Relaxed surfaces of MnSe2Cs2 (P2/m)

Miller indices refer to the conventional cell with roughly a = 16.2 Å, b = 6.6 Å, c = 20.8 Å, beta = 105.8°. A slab's termination, or an adsorbate's site, needn't be the most stable one. Unless it was free, the lattice is the bulk crystal's, which may come from another functional.

A (001) slab (20 Cs, 10 Mn and 20 Se atoms), relaxed in r2SCAN+rVV10 with the first 28 atoms held:
50
Lattice="6.5621 0 0 0 16.1668 0 0 0 36.1203" pbc="T T F"
Cs 0 11.055 12.654
Se 0 7.469 13.218
Cs 3.281 7.189 14.598
Cs 0 4.11 14.715
Cs 3.281 12.195 14.86
Se 3.281 3.95 16.115
Se 0 12.125 16.149
Cs 3.281 0.304 16.676
Cs 0 8.414 16.758
Se 0 1.543 17.365
Se 3.281 9.634 17.42
Mn 1.641 3.379 17.963
Mn 4.921 3.379 17.963
Mn 1.623 11.483 18.007
Mn 4.939 11.483 18.007
Se 0 5.255 18.516
Se 3.281 13.338 18.542
Cs 0 14.598 19.164
Cs 3.281 6.457 19.257
Se 3.281 2.759 19.818
Se 0 10.869 19.854
Cs 0 2.691 21.22
Cs 3.281 10.784 21.251
Cs 0 7.574 21.425
Cs 3.281 15.648 21.394
Se 3.281 7.507 22.827
Se 0 15.563 22.791
Cs 3.281 3.809 23.388
Cs 3.281 9.262 8.409
Se 0 8.758 9.572
Cs 0 5.21 10.055
Se 3.281 6.283 10.718
Mn 1.659 8.105 11.395
Mn 4.903 8.105 11.395
Se 3.281 9.975 11.99
Cs 0 11.837 23.516
Se 0 5.013 24.1
Se 3.281 13.085 24.132
Mn 1.622 14.962 24.642
Mn 4.94 14.962 24.642
Mn 1.659 6.869 24.671
Mn 4.903 6.869 24.672
Se 3.281 0.634 25.227
Se 0 8.687 25.311
Cs 0 1.87 25.908
Cs 3.281 9.935 25.968
Se 3.281 6.233 26.517
Se 0 14.361 26.506
Cs 3.281 14.246 27.749
Cs 0 6.072 27.761

A (10-1) slab (20 Cs, 10 Mn and 20 Se atoms), relaxed in r2SCAN+rVV10 with the first 20 atoms held:
50
Lattice="6.5621 0 0 0 22.3532 0 0 0 27.9824" pbc="T T F"
Se 0 6.012 11.717
Se 0 13.614 11.743
Se 3.281 16.346 11.687
Se 3.281 8.75 11.763
Cs 3.281 4.832 12.501
Cs 0 9.964 12.467
Cs 3.281 12.403 12.47
Cs 0 17.516 12.471
Cs 0 6.182 15.307
Cs 3.281 16.206 15.26
Cs 3.281 8.645 15.399
Cs 0 13.724 15.356
Cs 3.281 1.255 15.466
Cs 0 21.125 15.465
Se 0 2.368 16.119
Se 3.281 5.05 16.141
Se 0 9.847 16.116
Se 3.281 12.576 16.136
Se 0 17.304 16.143
Se 3.281 20.001 16.108
Cs 0 5.252 8.024
Cs 3.281 17.088 7.987
Cs 3.281 9.832 8.221
Cs 0 12.504 8.211
Se 0 16.271 8.939
Se 3.281 6.075 8.97
Se 0 8.801 8.979
Se 3.281 13.541 8.964
Mn 1.645 14.948 10.35
Mn 4.917 14.948 10.35
Mn 1.637 7.404 10.377
Mn 4.925 7.404 10.377
Mn 1.623 3.722 17.533
Mn 4.94 3.722 17.533
Mn 1.641 11.203 17.504
Mn 4.921 11.203 17.504
Mn 1.658 18.644 17.522
Mn 4.904 18.644 17.522
Se 3.281 2.341 18.91
Se 0 5.091 18.929
Se 3.281 9.833 18.902
Se 0 12.557 18.91
Se 3.281 17.284 18.922
Se 0 20.029 18.897
Cs 0 1.346 19.74
Cs 3.281 6.156 19.672
Cs 0 8.803 19.675
Cs 3.281 13.595 19.682
Cs 0 16.22 19.668
Cs 3.281 21.019 19.729

A (100) slab (20 Cs, 10 Mn and 20 Se atoms), relaxed in r2SCAN+rVV10:
50
Lattice="6.5621 0 0 0 20.7151 0 0 0 33.297" pbc="T T F"
Cs 6.557 7.546 8.33
Se 3.276 7.613 9.585
Cs 3.287 15.656 10.841
Cs 3.276 10.998 11.127
Se 6.557 9.62 11.396
Se 6.556 5.737 11.512
Mn 1.64 7.705 11.526
Mn 4.911 7.705 11.526
Cs 3.276 4.478 11.653
Se 0.006 15.399 12.065
Cs 6.561 2.667 13.445
Se 3.275 7.758 13.475
Cs 0.006 18.686 13.806
Se 3.287 13.416 13.879
Mn 1.623 15.352 14.021
Mn 4.95 15.352 14.021
Se 3.286 17.281 14.045
Cs 0.005 12.019 14.098
Se 3.281 2.313 14.683
Cs 6.557 7.385 14.828
Cs 3.286 10.404 15.991
Se 0.006 15.31 15.977
Se 0 0.377 16.573
Mn 1.677 2.303 16.649
Mn 4.886 2.303 16.649
Cs 3.28 5.633 16.566
Se 0 4.229 16.724
Cs 3.28 19.688 16.731
Se 0.006 10.011 17.32
Cs 3.286 14.917 17.306
Cs 6.557 17.936 18.469
Se 3.281 2.292 18.614
Cs 0.005 13.302 19.199
Se 3.286 8.04 19.252
Mn 1.623 9.969 19.276
Mn 4.95 9.968 19.276
Se 3.287 11.904 19.418
Cs 0.006 6.635 19.491
Se 3.275 17.563 19.822
Cs 6.561 1.939 19.852
Se 0.006 9.922 21.232
Cs 3.276 0.127 21.644
Mn 1.64 17.616 21.771
Mn 4.911 17.616 21.771
Se 6.556 19.584 21.785
Se 6.557 15.701 21.901
Cs 3.276 14.322 22.17
Cs 3.287 9.665 22.456
Se 3.276 17.708 23.712
Cs 6.557 17.775 24.967

A (21-2) slab (60 Cs, 30 Mn and 60 Se atoms), relaxed in r2SCAN+rVV10 with the first 50 atoms held:
150
Lattice="20.8233 0 0 7.9698 20.8842 0 0 0 29.103" pbc="T T F"
Se 21.822 6.049 13.034
Se 9.807 1.686 13.086
Cs 6.532 6.743 13.088
Se 12.423 8.611 13.064
Cs 18.777 11.446 13.12
Se 24.583 13.126 13.086
Cs 9.187 13.803 13.054
Se 15.11 15.641 13.067
Cs 21.467 18.503 13.117
Cs 11.938 20.684 13.161
Mn 7.331 1.176 13.315
Mn 9.938 8.139 13.342
Mn 20.345 8.089 13.33
Mn 12.63 15.121 13.365
Mn 23.068 15.162 13.35
Cs 11.536 4.887 13.52
Se 5.798 3.192 13.618
Se 17.885 7.556 13.626
Cs 23.768 9.526 13.563
Se 8.438 10.165 13.6
Cs 14.216 11.774 13.565
Se 20.577 14.665 13.609
Cs 26.489 16.592 13.584
Se 11.107 17.153 13.602
Cs 17.008 18.801 13.658
Cs 3.513 5.239 15.445
Se 9.414 6.888 15.501
Cs 14.856 7.449 15.519
Se 20.767 9.376 15.494
Cs 6.305 12.267 15.538
Se 12.083 13.875 15.503
Cs 17.577 14.515 15.54
Se 23.459 16.484 15.477
Se 14.723 20.849 15.485
Cs 8.986 19.153 15.584
Mn 7.892 8.92 15.738
Mn 5.22 1.981 15.788
Mn 18.277 8.879 15.753
Mn 10.583 15.902 15.761
Mn 20.999 15.951 15.773
Cs 8.583 3.356 15.942
Se 2.745 1.471 16.017
Cs 19.878 5.538 15.986
Se 5.411 8.4 16.036
Cs 11.334 10.238 16.049
Se 16.761 10.915 16.017
Cs 22.568 12.595 15.983
Se 8.098 15.43 16.039
Cs 13.989 17.298 16.015
Se 19.523 17.992 16.069
Cs 15.202 3.267 8.107
Cs 10.459 5.178 8.199
Se 16.427 6.805 8.228
Cs 22.996 9.873 8.199
Cs 13.359 12.01 8.204
Cs 16.285 19.153 8.174
Se 5.803 5.261 8.304
Se 19.213 13.692 8.315
Cs 18.33 10.071 8.489
Se 8.143 12.128 8.551
Cs 21.067 16.805 8.55
Cs 7.344 8.402 8.652
Se 12.368 8.557 8.711
Se 22.252 6.125 8.771
Mn 14.123 6.864 8.816
Mn 16.895 13.784 8.846
Se 15.213 15.576 8.769
Se 10.404 1.574 8.895
Mn 3.852 6.473 8.883
Se 24.694 13.03 8.856
Mn 6.246 13.572 8.887
Cs 9.716 15.153 9.011
Cs 25.202 18.16 8.994
Se 22.425 20.587 9.005
Mn 20.016 20.644 9.117
Cs 7.706 3.504 10.512
Se 13.336 5.214 10.53
Cs 19.097 5.993 10.459
Se 6.55 15.491 10.453
Se 16.067 12.177 10.579
Se 18.851 19.056 10.629
Se 4.113 8.155 10.701
Cs 10.449 10.688 10.727
Cs 21.711 12.875 10.713
Cs 13.203 17.633 10.762
Mn 9.511 0.35 10.94
Mn 11.935 7.337 10.878
Mn 22.475 7.375 10.927
Mn 14.681 14.313 10.904
Mn 25.031 14.483 10.879
Cs 3.225 3.883 11.076
Se 20.836 9.33 11.127
Se 14.973 20.754 11.14
Se 9.493 6.816 11.216
Se 12.213 13.85 11.179
Se 23.416 16.377 11.192
Cs 15.542 8.644 11.32
Cs 5.917 11.072 11.278
Cs 18.185 15.687 11.323
Cs 13.013 1.851 11.588
Cs 20.361 1.305 17.514
Cs 23.159 8.354 17.78
Cs 14.604 12.969 17.825
Cs 25.803 15.397 17.783
Se 17.928 7.663 17.911
Se 8.309 10.191 17.924
Se 11.029 17.225 17.887
Se 5.549 3.287 17.963
Se 20.509 14.711 17.976
Cs 17.296 20.158 18.027
Mn 3.041 2.806 18.163
Mn 16.313 9.558 18.224
Mn 5.84 9.728 18.199
Mn 8.587 16.704 18.225
Mn 18.869 16.666 18.176
Cs 7.319 6.408 18.341
Cs 19.633 11.166 18.39
Cs 10.072 13.352 18.376
Se 16.408 15.886 18.402
Se 22.493 4.985 18.474
Se 25.278 11.864 18.524
Se 13.971 8.549 18.649
Cs 22.248 18.048 18.644
Se 7.186 18.826 18.573
Cs 12.815 20.537 18.59
Mn 21.329 3.397 19.985
Se 18.919 3.454 20.097
Cs 16.142 5.881 20.109
Cs 10.806 8.888 20.092
Se 2.147 1.583 20.208
Mn 14.275 10.469 20.216
Se 16.651 11.011 20.247
Mn 16.669 17.568 20.219
Se 5.309 8.465 20.334
Mn 24.45 10.257 20.257
Mn 27.221 17.176 20.287
Se 19.092 17.916 20.332
Se 8.154 15.484 20.392
Cs 13.176 15.638 20.451
Cs 20.277 7.236 20.552
Se 12.378 11.912 20.552
Cs 23.015 13.97 20.614
Se 22.132 10.349 20.788
Se 14.718 18.779 20.799
Cs 4.237 4.887 20.929
Cs 7.163 12.03 20.899
Cs 18.349 14.168 20.904
Se 24.918 17.236 20.874
Cs 10.063 18.862 20.904
Cs 26.144 20.774 20.995

A (21-2) slab (60 Cs, 30 Mn and 60 Se atoms), relaxed in r2SCAN+rVV10 with the first 50 atoms held:
150
Lattice="20.8233 0 0 7.9698 20.8842 0 0 0 29.1257" pbc="T T F"
Cs 20.201 6.818 13.034
Se 2.617 1.543 13.074
Se 5.278 8.467 13.09
Cs 10.72 9.027 13.109
Se 16.632 10.954 13.084
Cs 22.992 13.845 13.128
Se 7.947 15.454 13.092
Cs 13.441 16.093 13.13
Se 19.324 18.063 13.066
Cs 25.673 20.732 13.173
Mn 14.141 10.457 13.342
Mn 24.579 10.498 13.328
Mn 21.908 3.559 13.377
Mn 16.863 17.53 13.362
Mn 27.271 17.48 13.351
Cs 4.447 4.935 13.531
Se 19.432 3.049 13.606
Cs 15.742 7.116 13.575
Se 22.099 9.978 13.625
Cs 7.198 11.816 13.638
Se 12.625 12.494 13.606
Cs 18.432 14.173 13.572
Se 24.786 17.008 13.628
Cs 9.853 18.876 13.605
Se 15.387 19.57 13.658
Se 22.358 4.843 15.52
Se 13.55 9.205 15.467
Cs 19.084 9.9 15.521
Se 24.975 11.768 15.497
Se 16.312 16.282 15.519
Cs 21.739 16.96 15.488
Se 27.661 18.798 15.501
Cs 5.225 0.775 15.551
Cs 16.52 2.957 15.594
Cs 10.505 14.603 15.553
Mn 19.883 4.332 15.749
Mn 12.074 11.246 15.763
Mn 22.49 11.296 15.775
Mn 14.796 18.319 15.783
Mn 25.181 18.277 15.798
Cs 3.264 8.044 15.953
Cs 15.496 12.683 15.996
Se 20.99 13.322 16.033
Cs 5.945 14.931 15.998
Se 12.305 17.822 16.042
Cs 18.217 19.748 16.017
Se 23.659 20.309 16.036
Cs 0.767 1.074 16.092
Se 18.35 6.349 16.051
Se 9.613 10.713 16.06
Cs 8.264 3.69 8.116
Se 6.827 0.26 8.228
Cs 3.531 5.335 8.196
Cs 6.409 12.313 8.245
Cs 17.584 14.461 8.224
Cs 8.972 19.073 8.172
Se 23.357 15.577 8.328
Se 12.402 14.148 8.351
Cs 14.091 17.447 8.503
Se 20.604 8.748 8.568
Cs 11.55 10.622 8.559
Cs 22.424 12.217 8.648
Se 2.586 1.581 8.737
Mn 5.033 1.693 8.825
Se 8.197 15.408 8.815
Se 19.509 17.769 8.797
Se 5.747 8.11 8.895
Mn 18.225 8.957 8.9
Se 16.829 10.952 8.865
Mn 10.629 15.626 8.923
Mn 21.09 15.908 8.9
Cs 19.719 5.455 9.032
Cs 13.723 6.83 8.954
Se 10.026 6.875 8.973
Mn 8.18 8.434 9.075
Se 17.138 7.324 10.446
Se 5.557 3.45 10.543
Cs 17.311 19.957 10.516
Cs 23.361 8.353 10.639
Se 8.376 10.389 10.588
Cs 25.929 15.434 10.569
Se 11.008 17.405 10.632
Se 20.211 14.438 10.71
Cs 20.622 1.302 10.785
Cs 14.719 13.069 10.754
Mn 3.113 2.799 10.89
Mn 16.075 9.646 10.874
Mn 5.918 9.662 10.91
Mn 8.53 16.723 10.951
Mn 18.899 16.661 10.955
Se 25.159 11.649 11.109
Cs 22.427 18.216 11.072
Se 22.459 4.822 11.227
Se 13.603 9.315 11.182
Se 16.382 16.3 11.161
Se 27.821 18.737 11.196
Cs 19.643 11.047 11.299
Cs 10.152 13.322 11.334
Cs 12.936 20.34 11.352
Cs 7.557 6.229 11.572
Cs 13.411 1.663 17.553
Cs 16.001 8.436 17.774
Cs 18.785 15.453 17.792
Cs 9.294 17.729 17.827
Se 19.331 3.069 17.898
Se 21.94 10.039 17.93
Se 15.334 19.46 17.943
Se 12.555 12.475 17.965
Se 24.602 17.127 18.017
Cs 6.511 10.56 18.054
Mn 17.854 5.092 18.236
Mn 10.038 12.114 18.171
Mn 20.407 12.053 18.175
Mn 23.019 19.114 18.216
Cs 21.168 6.59 18.34
Mn 12.862 19.129 18.252
Se 8.726 14.337 18.416
Cs 14.218 15.706 18.372
Se 17.929 11.371 18.494
Se 20.561 18.387 18.538
Cs 26.4 20.422 18.487
Se 15.411 4.441 18.582
Cs 11.626 8.818 18.61
Cs 23.832 13.343 18.556
Se 3.829 0.568 18.68
Cs 1.248 2.436 20.094
Mn 20.757 20.342 20.051
Se 10.941 1.017 20.152
Cs 7.244 1.061 20.172
Mn 7.847 12.867 20.226
Mn 18.307 13.149 20.203
Mn 10.712 19.818 20.226
Se 23.19 20.666 20.23
Mn 15.934 6.198 20.301
Se 9.428 11.007 20.328
Se 20.74 13.368 20.31
Se 12.108 17.823 20.261
Se 18.381 6.311 20.388
Cs 6.513 16.559 20.478
Cs 14.846 11.328 20.623
Cs 17.386 18.153 20.567
Se 8.333 20.028 20.558
Se 5.58 13.198 20.797
Se 16.535 14.627 20.775
Cs 17.436 2.556 20.929
Se 14.14 7.631 20.898
Cs 11.353 14.315 20.902
Cs 22.528 16.463 20.881
Cs 12.705 4.201 21.01
Cs 19.965 9.703 20.953

A (113) slab (60 Cs, 30 Mn and 60 Se atoms), relaxed in r2SCAN+rVV10 with the first 68 atoms held:
150
Lattice="17.4478 0 0 1.9358 28.5118 0 0 0 29.8126" pbc="T T F"
Cs 6.452 14.505 12.425
Mn 8.134 25.926 12.435
Cs 15.2 14.555 12.49
Mn 16.87 25.94 12.483
Se 5.791 24.952 12.635
Se 8.149 28.473 12.553
Se 16.958 28.472 12.601
Cs 12.831 11.2 12.737
Se 14.514 24.97 12.654
Cs 12.021 1.89 12.841
Se 3.549 16.65 12.943
Se 12.273 16.631 12.924
Se 1.191 13.129 13.025
Se 9.83 13.13 12.977
Mn 1.206 15.676 13.143
Mn 9.918 15.662 13.095
Cs 11.588 27.047 13.088
Cs 2.888 27.097 13.153
Mn 11.796 5.431 13.87
Se 11.856 7.981 13.936
Cs 12.167 22.596 13.924
Se 9.446 4.485 14.013
Cs 3.389 22.677 13.976
Cs 8.744 9.93 14.131
Cs 17.469 10.031 14.236
Cs 9.897 19.207 14.193
Cs 18.631 19.226 14.218
Se 9.223 24.734 14.411
Cs 15.179 6.62 14.471
Se 6.845 21.19 14.458
Se 15.594 21.208 14.491
Se 17.954 24.77 14.452
Mn 6.887 23.722 14.575
Mn 15.635 23.758 14.601
Mn 8.684 13.481 15.212
Mn 17.433 13.517 15.238
Cs 7.204 2.106 15.341
Se 8.726 16.03 15.322
Se 6.366 12.468 15.36
Se 15.096 12.505 15.402
Se 17.475 16.048 15.355
Cs 5.689 18.013 15.594
Cs 14.422 18.032 15.62
Cs 6.85 27.208 15.577
Cs 15.576 27.308 15.681
Se 12.938 4.242 15.799
Cs 3.483 14.561 15.837
Se 10.528 0.746 15.876
Mn 10.588 3.295 15.943
Cs 12.153 14.642 15.888
Cs 3.984 10.142 16.659
Cs 12.732 10.192 16.725
Mn 5.666 21.563 16.67
Mn 14.402 21.577 16.717
Se 5.681 24.11 16.787
Se 14.49 24.109 16.836
Se 3.323 20.589 16.87
Se 12.046 20.607 16.888
Cs 10.363 6.836 16.971
Cs 11.489 26.039 17.076
Se 7.362 8.767 17.211
Se 1.081 12.286 17.177
Se 9.805 12.268 17.159
Se 16.171 8.765 17.26
Mn 7.45 11.298 17.33
Cs 9.12 22.683 17.322
Mn 16.186 11.312 17.377
Cs 17.868 22.734 17.388
Cs 8.595 18.717 8.203
Cs 17.795 19.207 8.221
Cs 15.111 15.626 8.462
Se 12.037 17.182 8.65
Se 3.629 17.409 8.804
Se 14.683 20.726 8.778
Se 5.962 21.07 8.809
Mn 12.653 19.493 9.128
Mn 4.02 19.767 9.222
Se 14.485 12.378 9.583
Cs 11.081 13.884 9.786
Cs 12.467 23.379 9.777
Cs 3.738 23.611 9.827
Cs 14.656 27.271 9.807
Mn 14.015 9.981 9.888
Cs 5.838 27.477 9.894
Se 11.816 9 9.953
Cs 2.767 14.411 10.106
Se 9.695 0.642 10.172
Se 0.92 0.718 10.214
Cs 17.55 11.101 10.236
Se 9.332 25.485 10.253
Se 18.028 25.497 10.264
Mn 9.658 27.854 10.596
Mn 18.384 27.879 10.612
Cs 9.929 6.341 10.871
Mn 11.079 17.683 10.936
Se 17.586 16.759 11.043
Mn 2.43 17.865 10.97
Se 11.136 20.261 10.968
Se 2.414 20.419 11.047
Cs 16.046 3.173 11.15
Se 8.772 16.743 11.137
Cs 8.14 22.38 11.229
Cs 16.778 22.408 11.24
Cs 7.589 2.986 11.372
Se 15.446 8.718 11.524
Se 13.091 5.123 11.705
Mn 13.119 7.655 11.655
Cs 6.061 18.904 11.781
Cs 14.755 18.927 11.862
Cs 9.565 18.312 17.951
Cs 18.258 18.335 18.032
Se 9.293 3.603 18.108
Mn 9.265 1.072 18.158
Se 6.938 0.008 18.288
Cs 14.795 5.741 18.441
Cs 7.542 14.83 18.573
Cs 16.18 14.858 18.583
Cs 6.339 5.553 18.664
Se 15.548 20.496 18.676
Se 4.458 16.82 18.766
Se 13.183 16.977 18.845
Mn 4.442 19.374 18.843
Se 6.734 20.479 18.769
Cs 12.455 2.385 18.941
Mn 13.241 19.556 18.877
Mn 5.935 9.36 19.201
Mn 14.661 9.385 19.216
Se 6.292 11.742 19.548
Se 4.017 8.009 19.599
Se 12.689 8.085 19.641
Se 14.988 11.753 19.559
Cs 6.769 26.138 19.577
Cs 4.105 22.828 19.707
Cs 1.034 9.761 19.918
Mn 10.305 27.257 19.925
Se 12.503 28.238 19.86
Cs 9.664 9.968 20.005
Cs 3.134 13.628 19.986
Cs 11.853 13.859 20.036
Cs 13.238 23.355 20.026
Se 9.834 24.86 20.229
Mn 2.852 17.472 20.591
Mn 11.666 17.745 20.685
Se 18.357 16.169 21.003
Se 9.637 16.512 21.034
Se 3.243 19.829 21.008
Se 12.283 20.057 21.163
Cs 9.209 21.612 21.351
Cs 6.525 18.031 21.591
Cs 15.725 18.522 21.609

A (113) slab (60 Cs, 30 Mn and 60 Se atoms), relaxed in r2SCAN+rVV10 with the first 68 atoms held:
150
Lattice="17.4478 0 0 1.9358 28.5118 0 0 0 29.8126" pbc="T T F"
Cs 6.452 14.505 12.425
Mn 8.134 25.926 12.435
Cs 15.2 14.555 12.49
Mn 16.87 25.94 12.483
Se 5.791 24.952 12.635
Se 8.149 28.473 12.553
Se 16.958 28.472 12.601
Cs 12.831 11.2 12.737
Se 14.514 24.97 12.654
Cs 12.021 1.89 12.841
Se 3.549 16.65 12.943
Se 12.273 16.631 12.924
Se 1.191 13.129 13.025
Se 9.83 13.13 12.977
Mn 1.206 15.676 13.143
Mn 9.918 15.662 13.095
Cs 11.588 27.047 13.088
Cs 2.888 27.097 13.153
Mn 11.796 5.431 13.87
Se 11.856 7.981 13.936
Cs 12.167 22.596 13.924
Se 9.446 4.485 14.013
Cs 3.389 22.677 13.976
Cs 8.744 9.93 14.131
Cs 17.469 10.031 14.236
Cs 9.897 19.207 14.193
Cs 18.631 19.226 14.218
Se 9.223 24.734 14.411
Cs 15.179 6.62 14.471
Se 6.845 21.19 14.458
Se 15.594 21.208 14.491
Se 17.954 24.77 14.452
Mn 6.887 23.722 14.575
Mn 15.635 23.758 14.601
Mn 8.684 13.481 15.212
Mn 17.433 13.517 15.238
Cs 7.204 2.106 15.341
Se 8.726 16.03 15.322
Se 6.366 12.468 15.36
Se 15.096 12.505 15.402
Se 17.475 16.048 15.355
Cs 5.689 18.013 15.594
Cs 14.422 18.032 15.62
Cs 6.85 27.208 15.577
Cs 15.576 27.308 15.681
Se 12.938 4.242 15.799
Cs 3.483 14.561 15.837
Se 10.528 0.746 15.876
Mn 10.588 3.295 15.943
Cs 12.153 14.642 15.888
Cs 3.984 10.142 16.659
Cs 12.732 10.192 16.725
Mn 5.666 21.563 16.67
Mn 14.402 21.577 16.717
Se 5.681 24.11 16.787
Se 14.49 24.109 16.836
Se 3.323 20.589 16.87
Se 12.046 20.607 16.888
Cs 10.363 6.836 16.971
Cs 11.489 26.039 17.076
Se 7.362 8.767 17.211
Se 1.081 12.286 17.177
Se 9.805 12.268 17.159
Se 16.171 8.765 17.26
Mn 7.45 11.298 17.33
Cs 9.12 22.683 17.322
Mn 16.186 11.312 17.377
Cs 17.868 22.734 17.388
Cs 8.707 18.782 8.211
Cs 17.293 18.757 8.23
Cs 14.274 6.184 8.649
Se 12.232 17.409 8.742
Se 3.46 17.429 8.752
Se 5.921 21.015 8.764
Se 14.622 21.073 8.838
Mn 12.649 19.743 9.177
Mn 3.92 19.766 9.165
Se 11.971 8.625 9.742
Se 14.478 12.164 9.723
Cs 11.424 14.216 9.839
Cs 3.736 23.528 9.803
Cs 14.694 27.156 9.764
Mn 14.073 9.835 9.934
Cs 12.345 23.504 9.851
Cs 2.581 14.476 10.016
Cs 5.735 27.459 9.959
Se 9.728 0.628 10.193
Se 9.223 25.53 10.197
Cs 17.585 11.125 10.274
Se 18.115 25.611 10.278
Se 0.903 0.963 10.356
Mn 9.655 27.858 10.582
Mn 18.423 27.998 10.609
Mn 11.108 17.8 10.949
Mn 2.385 17.894 10.983
Se 11.083 20.385 11.04
Cs 9.718 6.564 11.141
Se 8.809 16.776 11.131
Se 2.409 20.44 11.06
Se 17.56 16.819 11.186
Cs 8.063 22.368 11.193
Cs 16.83 22.425 11.222
Cs 7.594 2.953 11.311
Se 15.533 8.381 11.4
Se 13.031 5.045 11.673
Mn 13.11 7.575 11.729
Cs 6.027 18.894 11.739
Cs 14.721 18.908 11.777
Cs 16.232 3.114 11.995
Cs 6.15 5.613 17.814
Cs 9.598 18.331 18.035
Mn 9.274 1.152 18.083
Se 9.351 3.682 18.139
Cs 18.293 18.344 18.073
Se 6.851 0.345 18.412
Cs 14.793 5.774 18.5
Cs 7.489 14.814 18.591
Cs 16.257 14.871 18.619
Se 6.759 20.42 18.627
Cs 12.664 2.168 18.675
Se 15.51 20.462 18.681
Se 4.462 16.799 18.753
Se 13.237 16.854 18.772
Mn 4.487 19.344 18.829
Mn 13.212 19.439 18.864
Mn 5.897 9.24 19.203
Mn 14.664 9.379 19.231
Se 4.033 7.763 19.456
Se 6.205 11.627 19.535
Cs 6.735 26.112 19.539
Se 12.657 8.097 19.619
Se 15.095 11.708 19.616
Cs 4.289 22.763 19.796
Cs 1.138 9.78 19.853
Mn 10.247 27.403 19.879
Cs 9.627 10.082 20.048
Cs 3.136 13.711 20.01
Cs 11.974 13.735 19.962
Cs 12.897 23.022 19.974
Se 10.413 0.104 20.072
Se 9.843 25.075 20.09
Mn 2.951 17.472 20.647
Mn 11.671 17.496 20.635
Se 9.698 16.166 20.975
Se 18.399 16.224 21.049
Se 3.413 19.809 21.061
Se 12.089 19.83 21.071
Cs 8.106 2.542 21.161
Cs 7.027 18.483 21.583
Cs 15.613 18.457 21.602

A (21-3) slab (60 Cs, 30 Mn and 60 Se atoms), relaxed in r2SCAN+rVV10 with the first 70 atoms held:
150
Lattice="20.8233 0 0 3.8339 22.9789 0 0 0 31.0803" pbc="T T F"
Se 16.559 6.561 12.603
Se 14.85 20.618 12.592
Se 12.574 8.194 12.8
Cs 13.121 17.398 12.844
Cs 7.081 7.561 12.898
Cs 10.668 4.74 13.02
Mn 3.658 6.107 12.973
Mn 14.074 6.158 12.974
Se 5.135 4.05 13.114
Se 6.772 14.766 13.302
Se 1.198 5.649 13.376
Se 2.835 16.365 13.563
Mn 4.312 14.308 13.704
Mn 14.719 14.257 13.704
Cs 18.125 15.675 13.657
Cs 15.672 3.017 13.834
Cs 21.712 12.854 13.78
Se 16.219 12.221 13.878
Se 12.234 13.854 14.074
Se 17.777 22.775 14.085
Se 9.934 1.381 14.288
Cs 10.441 10.656 14.252
Mn 15.301 22.324 14.417
Cs 5.881 11.071 14.617
Cs 11.938 20.948 14.556
Se 4.08 7.821 14.818
Se 20.897 9.436 15.005
Cs 21.467 18.806 14.973
Cs 18.991 5.943 15.249
Mn 1.589 7.39 15.176
Mn 12.028 7.427 15.153
Cs 15.47 8.781 15.178
Se 13.55 5.391 15.349
Cs 17.008 19.212 15.439
Se 15.11 15.998 15.527
Cs 7.649 3.767 15.642
Se 9.547 6.981 15.553
Se 11.107 17.588 15.732
Cs 5.666 17.036 15.832
Cs 9.187 14.198 15.902
Mn 12.63 15.552 15.928
Mn 23.068 15.589 15.905
Cs 3.191 4.173 16.107
Se 3.76 13.543 16.076
Se 20.577 15.158 16.262
Cs 12.719 2.031 16.525
Cs 18.777 11.908 16.463
Mn 9.356 0.654 16.664
Cs 14.216 12.322 16.829
Se 14.723 21.598 16.793
Se 6.881 0.204 16.995
Se 12.423 9.125 17.006
Se 8.438 10.758 17.202
Cs 8.986 19.962 17.247
Cs 2.945 10.125 17.3
Cs 6.532 7.304 17.423
Mn 9.938 8.722 17.377
Mn 20.345 8.671 17.376
Se 21.822 6.614 17.517
Se 23.459 17.33 17.705
Se 17.885 8.213 17.778
Se 19.523 18.929 17.966
Mn 10.583 16.821 18.106
Mn 20.999 16.872 18.107
Cs 13.989 18.239 18.06
Cs 11.536 5.581 18.236
Cs 17.577 15.418 18.182
Se 12.083 14.785 18.28
Se 9.807 2.36 18.488
Se 8.098 16.418 18.477
Cs 17.11 14.681 8.299
Se 18.854 17.672 8.524
Se 10.775 11.493 9.139
Cs 22.214 12.729 9.171
Se 6.869 13.618 9.182
Cs 5.114 10.121 9.34
Se 20.507 9.761 9.554
Mn 8.506 11.853 9.645
Cs 14.633 8.084 9.818
Se 16.366 11.228 9.751
Mn 18.781 11.398 9.788
Cs 15.58 18.51 9.769
Se 17.592 21.616 9.803
Mn 18.808 19.512 10.032
Cs 10.04 8.18 10.107
Se 8.159 4.978 10.47
Cs 19.689 6.357 10.614
Se 4.081 6.805 10.561
Cs 4.899 16.108 10.596
Cs 2.155 3.602 10.87
Se 18.054 3.17 10.965
Mn 16.18 4.648 11.042
Mn 5.833 5.151 10.985
Cs 21.005 16.593 10.969
Cs 11.973 1.263 11.13
Se 13.726 4.47 11.094
Se 19.275 13.475 11.075
Cs 20.477 22.944 11.193
Cs 9.924 14.506 11.313
Se 15.271 15.046 11.347
Cs 13.328 11.692 11.428
Mn 6.341 12.939 11.529
Mn 16.764 13.001 11.52
Se 7.682 10.763 11.735
Cs 7.492 1.816 11.767
Se 3.824 12.618 11.815
Cs 2.098 9.314 12.075
Mn 17.346 21.046 12.249
Se 19.034 19.134 12.483
Cs 18.315 9.669 12.63
Cs 6.342 13.309 18.45
Se 5.625 3.846 18.597
Mn 7.311 1.934 18.831
Cs 22.559 13.665 19.005
Se 20.834 10.361 19.265
Se 16.975 12.215 19.346
Cs 17.165 21.162 19.314
Mn 7.894 9.978 19.56
Mn 18.316 10.04 19.551
Se 9.387 7.933 19.733
Cs 11.329 11.287 19.652
Cs 14.734 8.474 19.767
Cs 4.183 0.03 19.892
Se 5.383 9.504 20.005
Mn 8.475 18.331 20.039
Se 10.929 18.51 19.986
Cs 12.68 21.715 19.951
Cs 3.652 6.387 20.111
Mn 18.825 17.827 20.096
Se 6.599 19.807 20.114
Cs 22.505 19.377 20.21
Cs 19.758 6.87 20.484
Se 20.577 16.174 20.52
Cs 4.967 16.62 20.467
Se 16.499 18 20.61
Mn 5.847 3.467 21.048
Cs 14.617 14.798 20.973
Se 7.065 1.364 21.277
Cs 9.076 4.469 21.311
Mn 5.876 11.581 21.292
Se 8.292 11.752 21.33
Cs 10.024 14.896 21.263
Mn 16.152 11.126 21.436
Se 4.149 13.218 21.527
Cs 19.544 12.858 21.74
Se 17.789 9.361 21.899
Cs 2.442 10.249 21.91
Se 13.882 11.485 21.941
Se 5.802 5.307 22.556
Cs 7.548 8.299 22.782
